Relaxed structures: HfNBr on WSi2N4

In the stack, the two sheets are strained by up to about 3% to share a cell.

The stack (Br18Hf18N70Si26W13), relaxed in r2SCAN+rVV10:
145
Lattice="10.6255 0 0 -5.3127 9.2019 0 0 0 30.8737" pbc="T T F"
N 1.635 0.472 7.031
N 9.4 1.18 7.031
N 6.539 1.888 7.031
N 3.679 2.595 7.032
N 0.818 3.304 7.031
N -2.043 4.012 7.032
N 5.721 4.719 7.032
N 2.86 5.427 7.032
N 0 6.135 7.032
N -2.861 6.842 7.032
N 4.904 7.55 7.031
N 2.043 8.259 7.031
N -0.817 8.965 7.032
Si 6.13 0.236 7.505
Si 3.27 0.943 7.505
Si 0.409 1.652 7.504
Si 8.174 2.36 7.504
Si 5.313 3.067 7.505
Si 2.453 3.775 7.505
Si -0.408 4.483 7.505
Si 7.356 5.19 7.505
Si 4.495 5.899 7.505
Si 1.634 6.607 7.505
Si -1.226 7.314 7.505
Si -4.087 8.022 7.504
Si 3.678 8.73 7.504
N 6.13 0.236 9.243
N 3.269 0.943 9.243
N 0.409 1.652 9.243
N 8.174 2.36 9.243
N 5.313 3.067 9.243
N 2.452 3.775 9.243
N -0.409 4.483 9.243
N 7.356 5.191 9.243
N 4.495 5.899 9.243
N 1.635 6.607 9.243
N -1.226 7.314 9.243
N -4.087 8.022 9.243
N 3.678 8.73 9.242
W 0 0 10.484
W 7.764 0.708 10.484
W 4.904 1.416 10.484
W 2.044 2.124 10.485
W -0.817 2.832 10.484
W 6.947 3.539 10.484
W 4.087 4.247 10.485
W 1.226 4.955 10.485
W -1.635 5.663 10.485
W 6.13 6.37 10.485
W 3.269 7.078 10.485
W 0.408 7.786 10.485
W -2.452 8.494 10.485
N 6.129 0.237 11.726
N 3.27 0.944 11.726
N 0.41 1.651 11.723
N 8.173 2.361 11.724
N 5.313 3.068 11.726
N 2.453 3.775 11.727
N -0.408 4.483 11.726
N 7.356 5.19 11.727
N 4.495 5.898 11.726
N 1.634 6.607 11.727
N -1.226 7.314 11.728
N -4.087 8.021 11.725
N 3.678 8.73 11.723
Si 6.13 0.238 13.464
Si 3.27 0.942 13.465
Si 0.41 1.651 13.46
Si 8.175 2.361 13.461
Si 5.313 3.068 13.465
Si 2.453 3.774 13.465
Si -0.406 4.483 13.465
Si 7.356 5.19 13.466
Si 4.493 5.898 13.464
Si 1.634 6.608 13.465
Si -1.227 7.313 13.467
Si -4.088 8.02 13.462
Si 3.677 8.731 13.459
N 1.634 0.469 13.932
N 9.401 1.18 13.926
N 6.541 1.89 13.935
N 3.679 2.594 13.939
N 0.819 3.301 13.934
N -2.041 4.011 13.936
N 5.72 4.72 13.939
N 2.859 5.427 13.938
N 0.001 6.135 13.941
N -2.863 6.841 13.938
N 4.9 7.551 13.93
N 2.043 8.262 13.933
N -0.817 8.966 13.939
Br 2.084 1.197 17.305
Br 5.621 1.19 17.302
Br 9.162 1.192 17.309
Br 0.307 4.262 17.304
Br 3.852 4.259 17.301
Br 7.391 4.261 17.302
Br -1.459 7.328 17.302
Br 2.081 7.322 17.304
Br 5.627 7.327 17.306
Hf 0.31 2.215 19.296
Hf 3.851 2.214 19.294
Hf 7.393 2.215 19.295
Hf -1.461 5.282 19.294
Hf 2.081 5.283 19.294
Hf 5.624 5.282 19.295
Hf -3.232 8.349 19.295
Hf 0.309 8.35 19.295
Hf 3.852 8.35 19.296
N 0.31 0.17 19.748
N 3.851 0.169 19.748
N 7.393 0.17 19.747
N -1.461 3.238 19.747
N 2.081 3.238 19.747
N 5.622 3.237 19.747
N -3.231 6.305 19.748
N 0.309 6.305 19.748
N 3.853 6.305 19.747
N 0.31 2.215 21.476
N 3.851 2.215 21.476
N 7.394 2.215 21.476
N -1.46 5.282 21.476
N 2.081 5.283 21.475
N 5.623 5.282 21.476
N -3.232 8.349 21.477
N 0.31 8.349 21.476
N 3.852 8.35 21.476
Hf 0.31 0.17 21.929
Hf 3.852 0.17 21.928
Hf 7.393 0.17 21.928
Hf -1.461 3.238 21.928
Hf 2.081 3.238 21.928
Hf 5.622 3.237 21.928
Hf -3.232 6.305 21.928
Hf 0.31 6.305 21.928
Hf 3.852 6.304 21.928
Br 2.081 1.192 23.918
Br 5.623 1.192 23.918
Br 9.165 1.192 23.918
Br 0.31 4.26 23.918
Br 3.852 4.26 23.918
Br 7.394 4.26 23.917
Br -1.461 7.327 23.919
Br 2.081 7.327 23.918
Br 5.622 7.327 23.918
